Relaxed structures: Pm-3m Cu3Au(100) on Im-3m Mo(110)

3 cells of Cu3Au(100) on 6 of Mo(110), with [011] along [1-1-1]; the film is strained by +3.5% and −2.4% in the plane and −0.8% along its normal. The learned potential PET-MAD placed the film on the substrate, for up to three pairs of terminations. DFT then relaxed up to 6 Å on each side of the interface, with the rest of the substrate held and the rest of the film rigid, and the same atoms of each slab alone.

The interface (12 Au, 36 Cu and 36 Mo atoms), relaxed in r2SCAN+rVV10:
84
Lattice="5.4539 0 0 -2.727 7.713 0 0 0 40.32" pbc="T T F"
Mo 0.908 1.288 7.181
Mo 3.635 1.288 7.181
Mo -0.001 3.859 7.181
Mo 2.726 3.859 7.181
Mo -0.91 6.43 7.181
Mo 1.817 6.43 7.181
Mo 0 0 9.301
Mo 2.727 0 9.301
Mo -0.909 2.571 9.301
Mo 1.818 2.571 9.301
Mo -1.818 5.142 9.301
Mo 0.909 5.142 9.301
Mo 0.909 1.286 11.527
Mo 3.636 1.286 11.527
Mo 0 3.857 11.527
Mo 2.727 3.857 11.527
Mo -0.909 6.428 11.527
Mo 1.818 6.428 11.527
Mo -0.908 2.57 13.746
Mo 1.818 2.572 13.748
Mo -1.82 5.147 13.745
Mo 0.906 5.149 13.746
Mo -2.723 7.708 13.745
Mo 0.002 7.709 13.746
Mo 0.934 1.266 15.963
Mo 3.662 1.27 15.962
Mo -0.026 3.877 15.963
Mo 2.701 3.871 15.961
Mo -0.91 6.428 15.988
Mo 1.818 6.428 15.986
Mo -0.898 2.579 18.061
Mo 1.809 2.566 18.06
Mo 0.083 0.014 18.197
Mo 2.829 0.013 18.205
Mo 0.825 5.13 18.196
Mo 3.533 5.131 18.205
Cu 1.544 1.222 20.245
Cu -0.641 3.925 20.247
Cu -0.911 6.43 20.217
Cu 1.816 6.43 20.241
Cu 4.256 1.309 20.258
Cu 2.102 3.837 20.258
Cu 0.357 0.001 22.129
Au 0.453 2.574 22.121
Cu 0.546 5.148 22.129
Au 3.266 5.157 22.134
Au 0.364 7.705 22.133
Cu 3.18 2.574 22.17
Cu 1.789 1.285 23.985
Cu 4.523 1.286 23.972
Cu -0.885 3.864 23.985
Cu 1.836 3.862 23.972
Cu -0.912 6.431 24.002
Cu 1.815 6.431 23.968
Cu 0.452 0.003 25.832
Au 3.179 0.003 25.832
Au 0.452 2.574 25.832
Cu 3.179 2.574 25.832
Cu 0.452 5.145 25.832
Au 3.179 5.145 25.832
Cu 1.815 1.289 27.681
Cu 4.542 1.289 27.681
Cu -0.911 3.86 27.681
Cu 1.816 3.86 27.681
Cu -0.911 6.431 27.681
Cu 1.816 6.431 27.681
Cu 0.451 0.004 29.518
Au 3.179 0.003 29.507
Au 0.453 2.574 29.507
Cu 3.178 2.575 29.518
Cu 0.451 5.146 29.518
Au 3.179 5.145 29.507
Cu 1.821 1.292 31.354
Cu 4.541 1.291 31.354
Cu -0.906 3.863 31.354
Cu 1.814 3.862 31.354
Cu -0.913 6.433 31.354
Cu 1.821 6.434 31.354
Cu 0.454 0.003 33.058
Cu 3.181 2.574 33.058
Cu 0.454 5.145 33.058
Au 3.179 0.002 33.199
Au 0.453 2.573 33.199
Au 3.179 5.144 33.199

The strained slab of Pm-3m Cu3Au(100) alone (12 Au and 36 Cu atoms), relaxed in r2SCAN+rVV10:
48
Lattice="5.4539 0 0 -2.727 7.713 0 0 0 25.92" pbc="T T F"
Cu 1.814 1.295 6.513
Cu 4.54 1.295 6.515
Cu -0.913 3.866 6.513
Cu 1.813 3.866 6.515
Cu -0.914 6.437 6.515
Cu 1.814 6.437 6.513
Cu 0.45 0.009 8.295
Au 3.177 0.009 8.304
Au 0.45 2.58 8.304
Cu 3.177 2.58 8.295
Cu 0.45 5.151 8.295
Au 3.177 5.151 8.304
Cu 1.814 1.295 10.158
Cu 4.54 1.295 10.158
Cu -0.913 3.866 10.158
Cu 1.813 3.866 10.158
Cu -0.914 6.437 10.158
Cu 1.814 6.437 10.158
Cu 0.45 0.01 12.012
Au 3.177 0.01 12.012
Au 0.45 2.581 12.012
Cu 3.177 2.581 12.012
Cu 0.45 5.152 12.012
Au 3.177 5.152 12.012
Cu 1.814 1.295 13.861
Cu 4.541 1.295 13.861
Cu -0.913 3.866 13.861
Cu 1.814 3.866 13.861
Cu -0.913 6.437 13.861
Cu 1.814 6.437 13.861
Cu 0.449 0.01 15.698
Au 3.178 0.009 15.687
Au 0.451 2.58 15.687
Cu 3.176 2.581 15.698
Cu 0.449 5.152 15.698
Au 3.178 5.152 15.687
Cu 1.819 1.298 17.534
Cu 4.539 1.298 17.534
Cu -0.908 3.869 17.534
Cu 1.812 3.869 17.534
Cu -0.915 6.44 17.534
Cu 1.819 6.44 17.534
Cu 0.452 0.01 19.238
Cu 3.179 2.581 19.238
Cu 0.452 5.152 19.238
Au 3.178 0.009 19.38
Au 0.451 2.58 19.38
Au 3.178 5.151 19.38

The interface (12 Au, 36 Cu and 36 Mo atoms), relaxed in r2SCAN+rVV10:
84
Lattice="5.4539 0 0 -2.727 7.713 0 0 0 40.32" pbc="T T F"
Mo 0.908 1.288 7.139
Mo 3.635 1.288 7.139
Mo -0.001 3.859 7.139
Mo 2.726 3.859 7.139
Mo -0.91 6.43 7.139
Mo 1.817 6.43 7.139
Mo 0 0 9.259
Mo 2.727 0 9.259
Mo -0.909 2.571 9.259
Mo 1.818 2.571 9.259
Mo -1.818 5.142 9.259
Mo 0.909 5.142 9.259
Mo 0.909 1.286 11.485
Mo 3.636 1.286 11.485
Mo 0 3.857 11.485
Mo 2.727 3.857 11.485
Mo -0.909 6.428 11.485
Mo 1.818 6.428 11.485
Mo 0.001 0.001 13.705
Mo 1.815 2.578 13.706
Mo 4.541 2.576 13.707
Mo -1.815 5.135 13.706
Mo 0.912 5.137 13.706
Mo -0.002 7.712 13.705
Mo 0.883 1.296 15.915
Mo 3.615 1.306 15.916
Mo 2.727 3.856 15.945
Mo -0.883 6.417 15.915
Mo 1.839 6.406 15.916
Mo 0 3.856 15.953
Mo 2.733 0.019 18.01
Mo 2.721 7.693 18.01
Mo 1.716 2.534 18.154
Mo 4.458 2.564 18.151
Mo 0.995 5.149 18.151
Mo -1.717 5.179 18.154
Cu 2.963 1.292 20.342
Cu -0.001 3.857 20.317
Au 2.726 3.857 20.344
Cu 2.488 6.421 20.342
Au 0.211 1.284 20.39
Au -0.214 6.429 20.39
Cu 4.089 0 22.205
Cu 4.15 2.588 22.207
Cu 1.301 5.125 22.207
Cu 1.362 0 22.282
Cu 1.429 2.582 22.251
Cu -1.432 5.131 22.251
Au 0.005 1.292 24.082
Cu 2.751 1.285 24.075
Cu -0.002 3.857 24.075
Au 2.725 3.857 24.091
Au -0.008 6.421 24.082
Cu 2.7 6.428 24.075
Cu 1.362 0 25.933
Cu 4.089 0 25.933
Cu 1.362 2.571 25.933
Cu 4.089 2.571 25.933
Cu -1.365 5.142 25.933
Cu 1.362 5.142 25.933
Au -0.001 1.286 27.781
Cu 2.725 1.286 27.781
Cu -0.001 3.857 27.781
Au 2.725 3.857 27.781
Au -0.001 6.428 27.781
Cu 2.725 6.428 27.781
Cu 4.089 0 29.617
Cu 1.362 2.571 29.617
Cu 4.088 2.569 29.616
Cu -1.365 5.142 29.617
Cu 1.361 5.14 29.616
Cu -1.366 7.711 29.616
Au -0.001 1.283 31.46
Cu 2.723 1.284 31.48
Cu -0.004 3.855 31.48
Au 2.726 3.854 31.46
Au -0.001 6.425 31.46
Cu 2.723 6.426 31.48
Cu 1.362 2.57 33.254
Cu 4.089 2.569 33.254
Cu -1.365 5.141 33.254
Cu 1.362 5.14 33.254
Cu -1.365 7.711 33.254
Cu 1.362 7.712 33.254

The strained slab of Pm-3m Cu3Au(100) alone (12 Au and 36 Cu atoms), relaxed in r2SCAN+rVV10:
48
Lattice="5.4539 0 0 -2.727 7.713 0 0 0 25.92" pbc="T T F"
Au -0.002 1.288 6.511
Au 2.725 3.859 6.511
Au -0.002 6.43 6.511
Cu 2.724 1.288 6.623
Cu -0.003 3.859 6.623
Cu 2.724 6.43 6.623
Cu 1.361 0.002 8.345
Cu 4.088 2.573 8.345
Cu 1.361 5.144 8.345
Cu 4.088 0.002 8.35
Cu 1.361 2.573 8.35
Cu -1.366 5.144 8.35
Au -0.002 1.288 10.212
Cu 2.724 1.288 10.184
Cu -0.003 3.859 10.184
Au 2.724 3.859 10.212
Au -0.002 6.43 10.212
Cu 2.724 6.43 10.184
Cu 1.361 0.003 12.058
Cu 4.088 0.003 12.058
Cu 1.361 2.574 12.058
Cu 4.088 2.574 12.058
Cu -1.366 5.145 12.058
Cu 1.361 5.145 12.058
Au -0.002 1.288 13.906
Cu 2.724 1.288 13.906
Cu -0.002 3.859 13.906
Au 2.724 3.859 13.906
Au -0.002 6.43 13.906
Cu 2.725 6.43 13.906
Cu 1.36 0.001 15.741
Cu 4.088 0.003 15.742
Cu 1.361 2.574 15.742
Cu 4.087 2.572 15.741
Cu -1.366 5.145 15.742
Cu 1.36 5.143 15.741
Au -0.002 1.286 17.585
Cu 2.722 1.287 17.605
Cu -0.005 3.858 17.605
Au 2.725 3.857 17.585
Au -0.002 6.428 17.585
Cu 2.722 6.429 17.605
Cu 1.361 0.001 19.38
Cu 4.088 0.002 19.379
Cu 1.361 2.572 19.379
Cu 4.088 2.572 19.38
Cu -1.366 5.144 19.379
Cu 1.361 5.143 19.38
